Relaxed structures from a DFT study of an ordered monolayer of the sulfonic acid C18H38O3S (R-SO3H → RSO3* + H*, R = octadecyl, H* on a surface anion) on bare monoclinic WO3(001)

They can include metastable forms, forms that only their symmetry keeps from distorting, and reference structures, such as a clean host or a free molecule. Many lattices were held, and may come from another functional. Learned potentials proposed many of the starting structures, and made any amorphous part.

A slab (36 C, 76 H, 54 O, 2 S and 16 W atoms), relaxed in rev-vdW-DF2 with the first 32 atoms held:
184
Lattice="5.1873 5.2081 0 -5.2289 5.2081 0 0 0 60" pbc="T T F"
O -1.098 1.441 1.007
O -0.805 6.32 1
O -2.29 4.812 2.746
O 2.88 4.854 2.699
W -1.08 6.256 2.661
W 4.048 6.331 2.662
O -4.856 5.127 2.781
O -2.564 7.489 2.782
O 0.109 2.528 3.24
O 0.368 5.108 3.168
O 2.628 7.508 3.171
O 0.051 7.768 3.194
W 1.564 3.659 3.407
W -3.744 3.763 3.408
O 4.067 5.947 4.964
O -1.424 6.228 4.976
O 1.916 3.687 5.095
O -3.694 4.072 5.104
W -1.072 1.102 6.664
O 0.459 2.131 6.727
O -2.209 2.538 6.728
O 0.05 4.708 6.725
W -1.014 6.202 6.665
O 0.395 7.387 6.667
O 2.626 5.152 7.223
O -2.19 7.699 7.233
O -0.018 9.959 7.222
W 1.601 3.622 7.293
W -3.709 3.694 7.293
O -2.533 5.107 7.284
O -0.984 1.367 8.868
O -0.675 6.237 8.857
O 1.183 3.58 9.009
O 1.509 8.436 8.996
O 3.132 4.634 10.513
O -2.025 4.586 10.6
O -4.616 5.119 10.608
W 4.237 6.133 10.594
W -1.05 6.177 10.597
O -2.573 7.244 10.607
W 1.576 3.601 11.117
O 0.559 5.155 11.098
O 2.666 7.211 11.105
O 0.016 7.75 11.115
W 1.6 8.729 11.121
O 0.086 2.49 11.192
O 4.236 5.762 12.737
O 2.033 3.59 12.835
O -1.32 6.106 12.756
O -3.49 3.921 12.853
O 0.666 7.158 14.323
O 0.726 1.907 14.411
W -0.772 0.789 14.508
O -1.89 2.45 14.525
O 0.097 4.524 14.542
W -0.931 6.233 14.502
W -3.36 3.455 14.899
W 1.626 3.582 14.902
O 2.718 5.091 14.939
O -1.953 7.713 14.903
O 0.129 9.676 14.905
O -2.446 5.053 15.041
O -0.765 1.219 16.554
O -0.478 6.142 16.552
O 1.421 3.319 16.687
O 1.633 8.297 16.674
H 2.07 2.736 17.283
H 1.031 8.889 17.287
H -2.195 4.489 17.879
H 2.739 4.747 17.888
S -0.473 0.763 17.989
O -4.816 4.796 17.978
S -0.926 6.433 17.987
O -2.085 7.344 17.991
H -0.592 4.206 18.614
C -1.474 4.867 18.616
C 3.14 5.457 18.625
H 2.5 6.354 18.626
O 0.025 1.868 18.773
O 0.185 6.908 18.775
H 1.567 3.539 19.695
H 1.792 8.512 19.69
C 3.279 4.817 20.007
C -2.112 5.013 19.999
H -2.916 5.768 19.95
H -1.2 9.216 19.961
H -1.884 2.926 20.538
C -2.695 3.674 20.458
C 1.936 4.241 20.463
H 1.191 5.055 20.536
H -1.358 5.374 20.721
H 3.643 5.569 20.73
H 0.412 2.128 21.383
H 0.368 7.371 21.374
H -4.21 4.566 21.723
H -2.413 7.936 21.738
C 2.024 3.502 21.797
C -3.44 3.77 21.789
C 0.697 2.843 22.178
H -0.099 3.614 22.195
H 1.849 6.857 22.193
C 1.081 7.656 22.172
H -2.74 4.083 22.589
H 2.336 4.204 22.595
H 4.339 5.914 23.087
H -1.057 6.112 23.08
C 0.723 2.127 23.527
H -3.698 6.577 23.53
C 0.361 7.687 23.518
H -0.399 8.493 23.515
H -1.418 2.208 23.831
H 0.448 5.548 23.824
C -0.607 1.454 23.869
C -0.309 6.356 23.862
H 0.98 2.854 24.323
H 1.084 7.949 24.316
H 3.01 4.551 24.801
H -2.41 4.771 24.792
C -0.616 0.776 25.238
C -0.989 6.344 25.23
H -5.032 5.232 25.282
H -1.747 7.151 25.273
H -0.895 4.2 25.509
H 2.426 6.059 25.521
C -1.652 5.008 25.565
C 3.241 5.31 25.574
H -0.381 1.528 26.017
H -0.239 6.586 26.009
H 1.677 3.201 26.513
H 1.447 8.627 26.504
C -2.314 4.987 26.942
C 3.229 4.645 26.95
H -3.067 5.799 26.999
H -1.18 9.11 27.005
H -2.23 2.842 27.225
H 1.083 4.704 27.236
C -2.983 3.654 27.278
C 1.904 3.961 27.287
H -1.555 5.22 27.715
H 3.454 5.406 27.724
H 0.347 1.852 28.225
H 0.114 7.279 28.218
C 1.899 3.293 28.662
C -3.649 3.639 28.654
H -4.401 4.451 28.705
H -2.509 7.759 28.711
H -0.245 3.353 28.95
H 1.625 6.704 28.938
C 0.575 2.609 29.001
C 0.871 7.515 28.992
H -2.891 3.876 29.426
H 2.127 4.053 29.435
H 4.204 5.702 29.922
H -1.231 5.938 29.917
C 0.561 1.937 30.374
H -3.855 6.395 30.425
C 0.202 7.492 30.367
H -0.553 8.3 30.422
H -1.588 2.01 30.604
H 0.29 5.344 30.596
C -0.774 1.263 30.692
C -0.462 6.152 30.686
H 0.956 7.725 31.146
H 0.79 2.69 31.155
H 2.817 4.386 31.583
H -2.526 4.533 31.59
C 4.353 5.822 32.075
C -1.107 6.089 32.07
H 2.2 5.902 32.248
H -1.867 6.89 32.161
H -0.067 10.28 32.167
H -1 3.939 32.254
C -1.76 4.736 32.362
C 3.007 5.153 32.358
H -0.342 6.302 32.843
H -0.634 1.38 32.851
C 2.924 4.509 33.741
C -2.398 4.655 33.747
H -2.868 3.673 33.92
H 3.707 3.742 33.869
H 1.949 4.021 33.903
H -3.178 5.425 33.87
H -1.647 4.812 34.539
H 3.06 5.26 34.537

A slab (36 C, 76 H, 54 O, 2 S and 16 W atoms), relaxed in rev-vdW-DF2 with the first 32 atoms held:
184
Lattice="5.1873 5.2081 0 -5.2289 5.2081 0 0 0 60" pbc="T T F"
O -1.098 1.441 1.007
O -0.805 6.32 1
O -2.29 4.812 2.746
O 2.88 4.854 2.699
W -1.08 6.256 2.661
W 4.048 6.331 2.662
O -4.856 5.127 2.781
O -2.564 7.489 2.782
O 0.109 2.528 3.24
O 0.368 5.108 3.168
O 2.628 7.508 3.171
O 0.051 7.768 3.194
W 1.564 3.659 3.407
W -3.744 3.763 3.408
O 4.067 5.947 4.964
O -1.424 6.228 4.976
O 1.916 3.687 5.095
O -3.694 4.072 5.104
W -1.072 1.102 6.664
O 0.459 2.131 6.727
O -2.209 2.538 6.728
O 0.05 4.708 6.725
W -1.014 6.202 6.665
O 0.395 7.387 6.667
O 2.626 5.152 7.223
O -2.19 7.699 7.233
O -0.018 9.959 7.222
W 1.601 3.622 7.293
W -3.709 3.694 7.293
O -2.533 5.107 7.284
O -0.984 1.367 8.868
O -0.675 6.237 8.857
O 1.185 3.578 9.009
O 1.508 8.439 8.997
O 3.135 4.633 10.52
O -2.023 4.588 10.602
O -4.613 5.123 10.613
W 4.239 6.134 10.594
W -1.049 6.179 10.598
O -2.571 7.245 10.612
W 1.573 3.602 11.12
O 0.562 5.158 11.096
O 2.666 7.212 11.102
O 0.019 7.754 11.116
W 1.603 8.731 11.124
O 0.083 2.492 11.19
O 4.228 5.766 12.742
O 2.018 3.582 12.84
O -1.302 6.108 12.76
O -3.484 3.925 12.856
O 0.68 7.166 14.324
O 0.706 1.892 14.441
O -1.888 2.451 14.539
W 4.332 5.942 14.524
W -0.908 6.247 14.505
O 0.095 4.525 14.565
W -3.346 3.478 14.905
W 1.574 3.499 14.906
O 2.702 5.069 14.928
O -1.952 7.715 14.901
O 0.127 9.671 14.9
O -2.441 5.069 15.048
O -0.775 1.203 16.562
O -0.472 6.162 16.561
O 1.429 3.313 16.704
O 1.637 8.318 16.678
H 2.094 2.742 17.303
H 1.031 8.91 17.292
H -2.199 4.517 17.887
H 2.723 4.767 17.917
S -0.474 0.764 17.999
S -0.913 6.45 17.997
O -2.064 7.373 18.01
O 0.365 10.001 17.995
H -0.594 4.219 18.614
C -1.471 4.887 18.622
C 3.141 5.47 18.651
H 2.51 6.373 18.661
O 0.033 1.873 18.77
O 0.202 6.914 18.786
H 1.579 3.542 19.73
H 1.811 8.523 19.712
C 3.29 4.825 20.03
C -2.101 5.032 20.009
H -2.91 5.782 19.964
H -1.188 9.226 19.975
H -1.855 2.949 20.549
C -2.672 3.691 20.474
C 1.952 4.244 20.495
H 1.205 5.055 20.577
H -1.344 5.4 20.725
H 3.658 5.575 20.754
H 0.441 2.128 21.429
H 0.41 7.372 21.414
H -4.186 4.571 21.749
C 2.056 3.503 21.828
C -3.407 3.784 21.811
H -2.38 7.939 21.758
C 0.737 2.84 22.224
H 1.907 6.872 22.214
C 1.131 7.663 22.203
H -0.061 3.61 22.258
H -2.705 4.105 22.606
H 2.377 4.205 22.623
H 4.392 5.91 23.145
H -0.981 6.102 23.133
C 0.785 2.117 23.569
H -3.636 6.566 23.553
C 0.427 7.688 23.558
H -0.339 8.488 23.565
C -0.538 1.442 23.93
H -1.349 2.198 23.915
H 0.534 5.549 23.862
C -0.228 6.352 23.907
H 1.158 7.954 24.347
H 1.058 2.839 24.365
H 3.091 4.535 24.867
H -2.299 4.742 24.855
C -0.522 0.749 25.291
H -4.939 5.203 25.312
C -0.895 6.333 25.282
H -1.661 7.132 25.333
H -0.773 4.19 25.564
C -1.539 4.989 25.623
C 3.339 5.285 25.644
H 2.526 6.038 25.612
H -0.269 1.492 26.074
H -0.14 6.582 26.055
H 1.772 3.182 26.592
H 1.59 8.579 26.584
C 3.346 4.607 27.013
C -2.192 4.961 27.005
H -1.07 9.062 27.046
H -2.957 5.76 27.065
H -2.07 2.818 27.29
C -2.835 3.618 27.35
H 1.206 4.687 27.332
C 2.019 3.935 27.367
H -1.431 5.209 27.772
H 3.593 5.358 27.79
H 0.456 1.836 28.316
H 0.294 7.217 28.311
C 2.026 3.262 28.739
C -3.485 3.596 28.733
H -4.247 4.399 28.792
H -2.388 7.719 28.775
H 1.813 6.662 29.03
C 0.701 2.588 29.092
H -0.113 3.339 29.056
C 1.051 7.465 29.081
H -2.722 3.842 29.497
H 2.272 4.016 29.513
H 4.342 5.678 30.017
H -1.031 5.881 30.009
C 0.704 1.911 30.463
H -3.706 6.374 30.501
C 0.387 7.449 30.458
H -0.368 8.258 30.508
H -1.441 1.967 30.746
H 0.472 5.304 30.741
C -0.621 1.224 30.797
C -0.281 6.114 30.791
H 0.937 2.662 31.244
H 1.142 7.687 31.234
H 3.017 4.312 31.696
H -2.388 4.545 31.681
C 4.554 5.755 32.166
C -0.963 6.094 32.158
H -1.709 6.911 32.204
H 0.147 10.223 32.216
H -0.908 3.95 32.439
H 2.408 5.796 32.438
C -1.652 4.767 32.477
C 3.231 5.057 32.486
H -0.216 6.319 32.946
H -0.417 1.298 32.951
C 3.228 4.367 33.849
C -2.354 4.767 33.834
H -3.114 5.565 33.884
H -1.204 8.816 33.909
H -2.864 3.81 34.029
H 2.269 3.861 34.046
H -1.637 4.94 34.652
H 3.398 5.093 34.661

A slab (36 C, 76 H, 54 O, 2 S and 16 W atoms), relaxed in rev-vdW-DF2 with the first 32 atoms held:
184
Lattice="5.1873 5.2081 0 -5.2289 5.2081 0 0 0 60" pbc="T T F"
O -1.098 1.441 1.007
O -0.805 6.32 1
O -2.29 4.812 2.746
O 2.88 4.854 2.699
W -1.08 6.256 2.661
W 4.048 6.331 2.662
O -4.856 5.127 2.781
O -2.564 7.489 2.782
O 0.109 2.528 3.24
O 0.368 5.108 3.168
O 2.628 7.508 3.171
O 0.051 7.768 3.194
W 1.564 3.659 3.407
W -3.744 3.763 3.408
O 4.067 5.947 4.964
O -1.424 6.228 4.976
O 1.916 3.687 5.095
O -3.694 4.072 5.104
W -1.072 1.102 6.664
O 0.459 2.131 6.727
O -2.209 2.538 6.728
O 0.05 4.708 6.725
W -1.014 6.202 6.665
O 0.395 7.387 6.667
O 2.626 5.152 7.223
O -2.19 7.699 7.233
O -0.018 9.959 7.222
W 1.601 3.622 7.293
W -3.709 3.694 7.293
O -2.533 5.107 7.284
O -0.984 1.367 8.868
O -0.675 6.237 8.857
O 1.199 3.596 9.013
O 1.521 8.438 8.996
W -0.936 0.937 10.596
O -2.018 4.598 10.635
O 3.138 4.646 10.554
O -4.611 5.131 10.578
W -1.041 6.2 10.598
O -2.571 7.248 10.594
W 1.581 3.608 11.131
O 0.568 5.161 11.127
O 2.671 7.229 11.134
O 0.017 7.758 11.09
W 1.61 8.746 11.126
O 0.084 2.508 11.168
O 4.293 5.826 12.742
O 2.043 3.505 12.848
O -1.299 6.135 12.763
O -3.595 3.963 12.85
O -2 2.526 14.372
O 0.14 4.484 14.402
O 0.621 7.198 14.439
W -0.857 6.02 14.492
W 4.134 6.182 14.494
O 0.67 1.924 14.634
O 2.653 5.098 14.837
W 1.74 3.397 14.937
W 1.557 8.802 14.941
O -2.475 5.06 14.998
O -1.932 7.654 14.993
O 0.02 9.79 15.008
O -1.063 1.373 16.578
O -0.46 5.972 16.555
O 1.481 3.604 16.742
O 1.767 8.367 16.681
H -2.716 3.697 17.28
H 2.144 4.138 17.319
O -4.551 5.369 17.821
S 4.469 5.756 17.821
O -1.657 4.311 17.938
O 3.504 4.653 17.948
H -2.663 6.96 17.862
S -0.834 5.536 17.967
H -1.164 7.764 18.431
C -1.813 6.883 18.557
O 0.343 5.39 18.788
H -0.458 2.583 18.933
H 2.185 7.418 18.859
C -0.943 1.636 19.218
H 1.63 3.236 19.691
C 2.808 7.034 19.68
H -0.331 1.146 19.997
H -3.054 5.932 20.046
H 2.375 6.06 19.954
C -2.297 6.736 19.998
H 0.857 8.924 20.423
C 2.335 2.864 20.457
H 3.144 3.618 20.5
H -1.862 3.699 20.646
H -1.459 6.447 20.657
C -2.435 2.78 20.874
C 1.324 8.371 21.264
H 0.384 4.533 21.352
H 0.719 7.454 21.405
H -1.932 2.309 21.742
H 0.804 2.063 21.767
C 1.616 2.816 21.802
H 4.684 5.1 22.118
C 1.028 4.178 22.18
H 1.849 4.917 22.262
H -3.244 4.888 22.416
C -3.907 4.008 22.536
H 2.313 2.475 22.592
C -0.117 9.69 22.934
H -0.991 5.892 23.02
H -0.789 8.816 23.037
H -0.597 3.43 23.399
H 1.712 8.627 23.371
C 0.228 4.165 23.481
C -0.351 5.531 23.85
H 3.319 6.432 23.836
H 0.474 6.266 23.942
H 0.62 0.933 24.138
C -0.077 0.076 24.235
H 0.873 3.807 24.308
C 3.732 5.799 24.647
H -2.347 7.274 24.722
H 3.035 4.945 24.753
H -2 4.795 25.043
H 0.292 9.859 25.048
C -1.162 5.513 25.145
C -1.715 6.882 25.543
H 1.987 7.778 25.541
H -0.877 7.598 25.652
H -0.719 2.236 25.847
C 3.756 6.601 25.949
H -0.527 5.126 25.966
H 1.534 3.423 26.431
C 2.386 7.142 26.357
H 1.674 6.3 26.463
H -3.377 6.146 26.718
H 4.154 5.961 26.762
C -2.531 6.852 26.835
C 2.161 3.014 27.248
H 0.651 9.135 27.242
H 3.007 3.72 27.365
H -2.059 3.581 27.551
H -1.903 6.445 27.652
C 2.413 7.95 27.655
H 0.186 4.766 28.135
C 1.044 8.496 28.058
H 0.329 7.656 28.16
H 0.493 2.285 28.421
C 1.343 2.986 28.54
H 2.807 7.312 28.471
C 0.817 4.36 28.951
H 4.534 5.278 28.953
H 1.668 5.062 29.055
H -3.406 4.934 29.258
H 1.968 2.572 29.356
C 1.068 9.3 29.358
H -1.157 6.115 29.796
C -0.303 9.84 29.764
H -1.017 8.998 29.854
H -0.838 3.642 30.15
C 0.007 4.351 30.248
H 1.464 8.661 30.173
C -0.529 5.733 30.625
H 0.319 6.44 30.714
H 3.165 6.589 30.671
H 0.461 1.066 30.974
H 0.638 3.964 31.074
C 4.944 5.425 31.071
H -2.489 7.522 31.44
C 3.568 5.951 31.482
H 2.864 5.102 31.58
H -2.199 5.056 31.827
C -1.344 5.754 31.918
H 0.118 9.993 31.882
C -1.864 7.149 32.273
H -1.008 7.845 32.347
H 1.79 7.934 32.408
H -0.904 2.391 32.684
H -0.724 5.37 32.752
C 3.583 6.75 32.787
C 2.201 7.268 33.186
H 1.489 6.437 33.32
H -3.543 6.513 33.513
H 3.989 6.114 33.596
C -2.67 7.184 33.57
H 2.187 2.991 33.789
H 2.235 7.838 34.127
H -2.056 6.861 34.427

A slab (18 C, 38 H, 51 O, 1 S and 16 W atoms), relaxed in rev-vdW-DF2 with the first 32 atoms held:
124
Lattice="5.1873 5.2081 0 -5.2289 5.2081 0 0 0 60" pbc="T T F"
O -1.098 1.441 1.007
O -0.805 6.32 1
O -2.29 4.812 2.746
O 2.88 4.854 2.699
W -1.08 6.256 2.661
W 4.048 6.331 2.662
O -4.856 5.127 2.781
O -2.564 7.489 2.782
O 0.109 2.528 3.24
O 0.368 5.108 3.168
O 2.628 7.508 3.171
O 0.051 7.768 3.194
W 1.564 3.659 3.407
W -3.744 3.763 3.408
O 4.067 5.947 4.964
O -1.424 6.228 4.976
O 1.916 3.687 5.095
O -3.694 4.072 5.104
W -1.072 1.102 6.664
O 0.459 2.131 6.727
O -2.209 2.538 6.728
O 0.05 4.708 6.725
W -1.014 6.202 6.665
O 0.395 7.387 6.667
O 2.626 5.152 7.223
O -2.19 7.699 7.233
O -0.018 9.959 7.222
W 1.601 3.622 7.293
W -3.709 3.694 7.293
O -2.533 5.107 7.284
O -0.984 1.367 8.868
O -0.675 6.237 8.857
O 1.198 3.597 9.011
O 1.492 8.458 9.003
W -0.962 0.96 10.595
O -2.056 4.605 10.618
O 3.116 4.662 10.579
W -1.057 6.176 10.579
O -2.567 7.27 10.625
O -4.643 5.12 10.667
O 0.523 5.157 11.138
O 2.666 7.23 11.108
O 0.079 2.493 11.193
W 1.58 3.612 11.181
O 0.008 7.732 11.152
W 1.575 8.741 11.177
O -1.447 6.094 12.75
O 4.214 5.826 12.793
O 1.982 3.57 12.896
O -3.5 3.871 12.912
W -0.931 0.938 14.532
O 0.128 2.481 14.544
W -1.073 6.206 14.456
O 2.676 7.238 14.648
O 0.023 7.7 14.575
O 0.47 5.13 14.663
O -4.664 5.09 14.989
O 3.131 4.682 15.092
O -2.517 7.225 15.143
W 1.64 8.737 15.118
W 1.588 3.618 15.164
O -2.031 4.661 15.169
O -0.949 1.332 16.765
O 1.238 3.647 16.847
O 1.381 8.46 16.826
H -3.588 5.939 17.263
H 0.064 9.098 17.505
O -0.76 9.551 17.904
S -0.551 0.695 18.042
H -1.575 5.018 18.214
C -4.027 6.152 18.252
H 1.293 2.028 18.429
H 0.642 4.29 19.078
C -1.86 5.38 19.223
O 3.88 6.336 19.176
H -3.702 4.261 19.284
H -1.522 6.432 19.29
C -3.386 5.314 19.355
H 2.879 3.404 19.865
C 0.377 4.576 20.113
H -1.489 3.484 20.183
H 0.736 5.616 20.234
C -1.142 4.53 20.269
H -3.708 5.685 20.343
H -0.047 7.817 20.662
C 2.633 3.709 20.901
H 0.747 2.63 20.985
H 2.981 4.754 20.981
C 1.118 3.668 21.094
H -1.425 4.871 21.284
H 2.252 7.008 21.488
C -0.306 8.121 21.696
H -2.151 6.995 21.8
H 0.023 9.174 21.791
C -1.821 8.047 21.886
H 0.87 3.962 22.134
H -0.68 0.969 22.316
C 1.981 7.313 22.518
H -2.864 3.153 22.622
H 0.128 6.205 22.597
C 0.466 7.254 22.689
H -2.072 8.352 22.921
H -3.626 5.415 23.13
C -0.938 1.282 23.347
H -0.599 2.331 23.435
H 2.386 5.387 23.421
C 2.732 6.435 23.52
H 0.203 7.562 23.72
H -1.349 4.642 23.878
C -3.883 5.719 24.165
C -0.169 0.421 24.348
H -3.571 6.778 24.252
H -0.533 9.782 24.255
H 2.467 6.744 24.55
C -1.569 4.964 24.914
H -1.258 6.023 24.971
H -3.399 3.817 25.081
C -3.077 4.874 25.151
H -0.432 0.73 25.379
H 0.335 4.201 25.673
H -1.028 3.069 25.852
C -0.743 4.133 25.894
H -3.308 5.196 26.185
H -0.895 4.477 26.93

A slab (18 C, 38 H, 51 O, 1 S and 16 W atoms), relaxed in rev-vdW-DF2 with the first 32 atoms held:
124
Lattice="5.1873 5.2081 0 -5.2289 5.2081 0 0 0 60" pbc="T T F"
O -1.098 1.441 1.007
O -0.805 6.32 1
O -2.29 4.812 2.746
O 2.88 4.854 2.699
W -1.08 6.256 2.661
W 4.048 6.331 2.662
O -4.856 5.127 2.781
O -2.564 7.489 2.782
O 0.109 2.528 3.24
O 0.368 5.108 3.168
O 2.628 7.508 3.171
O 0.051 7.768 3.194
W 1.564 3.659 3.407
W -3.744 3.763 3.408
O 4.067 5.947 4.964
O -1.424 6.228 4.976
O 1.916 3.687 5.095
O -3.694 4.072 5.104
W -1.072 1.102 6.664
O 0.459 2.131 6.727
O -2.209 2.538 6.728
O 0.05 4.708 6.725
W -1.014 6.202 6.665
O 0.395 7.387 6.667
O 2.626 5.152 7.223
O -2.19 7.699 7.233
O -0.018 9.959 7.222
W 1.601 3.622 7.293
W -3.709 3.694 7.293
O -2.533 5.107 7.284
O -0.984 1.367 8.868
O -0.675 6.237 8.857
O 1.227 3.597 9.018
O 1.502 8.451 9
W -0.937 0.97 10.596
O -2.04 4.606 10.623
O 3.14 4.664 10.635
O -4.626 5.127 10.638
W -1.036 6.175 10.583
O -2.554 7.267 10.665
O 0.548 5.163 11.121
O 2.682 7.232 11.134
O 0.016 7.737 11.14
O 0.084 2.512 11.164
W 1.598 3.614 11.193
W 1.589 8.744 11.179
O 4.334 5.866 12.804
O -1.364 6.054 12.762
O 1.918 3.555 12.93
O -3.534 3.907 12.903
W -0.945 0.95 14.543
W -1.073 6.158 14.483
O 2.681 7.234 14.555
O 0.024 7.672 14.646
O 0.124 2.493 14.715
O 0.505 5.12 14.788
O 3.164 4.638 14.996
O -2.021 4.637 15.145
O -4.679 5.089 15.1
O -2.519 7.197 15.095
W 1.617 3.605 15.188
W 1.603 8.718 15.156
O -1.229 1.325 16.775
O 1.549 8.374 16.84
O 1.534 3.655 16.934
H -4.009 5.66 17.315
H 3.021 4.122 17.668
O 3.988 4.321 17.897
S 4.238 5.869 18.068
H -2.013 4.763 18.294
C -4.422 5.936 18.296
H 0.978 1.809 18.443
H 0.155 3.982 19.107
O 3.508 6.399 19.183
C -2.297 5.155 19.291
H -1.962 6.211 19.322
H 1.031 9.253 19.317
C -3.824 5.091 19.414
H 2.454 3.152 19.897
C -0.052 4.348 20.132
H 0.335 5.385 20.159
H -1.935 3.312 20.348
C -1.562 4.35 20.358
H -4.155 5.465 20.398
H -0.46 7.615 20.697
C 2.227 3.519 20.918
H 2.586 4.565 20.94
H 0.344 2.452 21.096
C 0.716 3.494 21.14
H -1.791 4.76 21.361
H 1.838 6.807 21.53
C -0.707 7.946 21.726
H -0.364 8.996 21.796
H -2.562 6.843 21.887
C -2.22 7.895 21.93
H 0.493 3.845 22.167
H 4.092 5.987 22.363
C 1.575 7.135 22.555
H 1.925 8.182 22.636
H -0.286 6.043 22.66
C 0.061 7.091 22.733
H 2.768 3.035 22.954
H -4.04 5.234 23.172
C 3.841 6.318 23.39
H -1.003 2.159 23.459
H 1.974 5.225 23.495
C 2.325 6.273 23.571
H -0.196 7.42 23.759
H -1.764 4.458 23.91
C -4.29 5.553 24.204
H 1.256 1.403 24.276
H 4.287 4.415 24.324
C 4.614 5.47 24.399
H 2.066 6.604 24.596
C -1.973 4.796 24.943
H -1.657 5.855 24.983
H 1.38 8.869 25.141
C -3.48 4.717 25.194
H 4.358 5.794 25.427
H -0.065 4.038 25.698
H -1.429 2.912 25.901
C -1.142 3.975 25.927
H -3.7 5.053 26.226
H -1.285 4.332 26.96

A slab (18 C, 38 H, 51 O, 1 S and 16 W atoms), relaxed in rev-vdW-DF2 with the first 32 atoms held:
124
Lattice="5.1873 5.2081 0 -5.2289 5.2081 0 0 0 60" pbc="T T F"
O -1.098 1.441 1.007
O -0.805 6.32 1
O -2.29 4.812 2.746
O 2.88 4.854 2.699
W -1.08 6.256 2.661
W 4.048 6.331 2.662
O -4.856 5.127 2.781
O -2.564 7.489 2.782
O 0.109 2.528 3.24
O 0.368 5.108 3.168
O 2.628 7.508 3.171
O 0.051 7.768 3.194
W 1.564 3.659 3.407
W -3.744 3.763 3.408
O 4.067 5.947 4.964
O -1.424 6.228 4.976
O 1.916 3.687 5.095
O -3.694 4.072 5.104
W -1.072 1.102 6.664
O 0.459 2.131 6.727
O -2.209 2.538 6.728
O 0.05 4.708 6.725
W -1.014 6.202 6.665
O 0.395 7.387 6.667
O 2.626 5.152 7.223
O -2.19 7.699 7.233
O -0.018 9.959 7.222
W 1.601 3.622 7.293
W -3.709 3.694 7.293
O -2.533 5.107 7.284
O -0.984 1.367 8.868
O -0.675 6.237 8.857
O 1.187 3.581 9.015
O 1.492 8.466 9
O 3.105 4.638 10.524
O -2.05 4.613 10.629
W -1.045 6.193 10.581
W 4.178 6.153 10.601
O -2.578 7.258 10.613
O -4.656 5.133 10.691
O 0.539 5.147 11.123
O 2.652 7.23 11.078
O 0.006 7.742 11.119
O 0.078 2.488 11.228
W 1.561 3.59 11.151
W 1.575 8.774 11.173
O -1.376 6.133 12.725
O 4.102 5.781 12.779
O 2.036 3.588 12.881
O -3.504 3.865 12.901
O 0.666 1.936 14.366
W -0.957 6.041 14.425
W -0.857 0.909 14.524
O 0.139 4.544 14.476
O -2.016 2.407 14.64
O 0.537 7.134 14.694
O 0.111 9.759 14.947
W 1.742 3.493 14.969
O -1.986 7.597 15.031
O 2.73 5.019 15.127
O -2.366 5.035 15.169
W 1.663 8.68 15.176
O -0.595 1.292 16.634
O 1.123 3.188 16.659
H 0.411 2.441 16.862
O 1.652 8.48 16.873
H -1.038 9.084 17.15
O 2.427 6.072 17.772
S 3.854 6.034 17.984
H -1.965 6.999 18.013
C -0.903 9.525 18.151
H 0.167 9.508 18.401
H -2.796 4.762 18.857
O -0.733 1.616 19.033
H 2.402 3.891 19.046
C -1.653 7.286 19.04
H -0.599 6.97 19.146
C 3.457 3.599 19.183
H 1.55 7.718 19.696
H 1.653 1.695 19.948
C -2.495 5.031 19.89
H -1.457 4.665 19.998
C -2.534 6.549 20.049
H 3.75 3.91 20.201
H 0.753 5.449 20.506
C 1.838 7.991 20.729
H -2.304 2.443 20.832
H -4.437 4.667 20.779
C -3.397 4.301 20.888
H -2.214 6.819 21.074
H -0.065 3.155 21.328
C 1.041 5.714 21.543
H -0.091 7.558 21.621
H 2.094 5.39 21.652
C 0.962 7.231 21.72
H -3.096 4.575 21.919
H -0.892 0.898 22.149
C 0.234 3.427 22.359
H -0.883 5.275 22.426
H 1.283 3.09 22.469
C 0.167 4.942 22.529
H 1.257 7.493 22.755
H 3.544 3.817 22.962
C -0.585 1.156 23.182
H 0.466 0.82 23.275
H -1.694 3.014 23.253
C -0.646 2.672 23.356
H 0.464 5.207 23.564
H -2.449 6.745 23.709
C 3.842 4.078 23.997
H 2.684 5.907 24.079
H -0.327 8.98 24.09
C 3.74 5.591 24.179
H -0.343 2.938 24.389
C -2.131 6.969 24.746
H -1.07 6.665 24.806
H 1.937 3.582 24.903
C 2.996 3.268 24.98
H 4.041 5.857 25.211
H -2.883 5.06 25.505
C -2.958 6.138 25.725
H -4.024 6.416 25.68
H 3.31 3.503 26.015
H -2.618 6.293 26.762
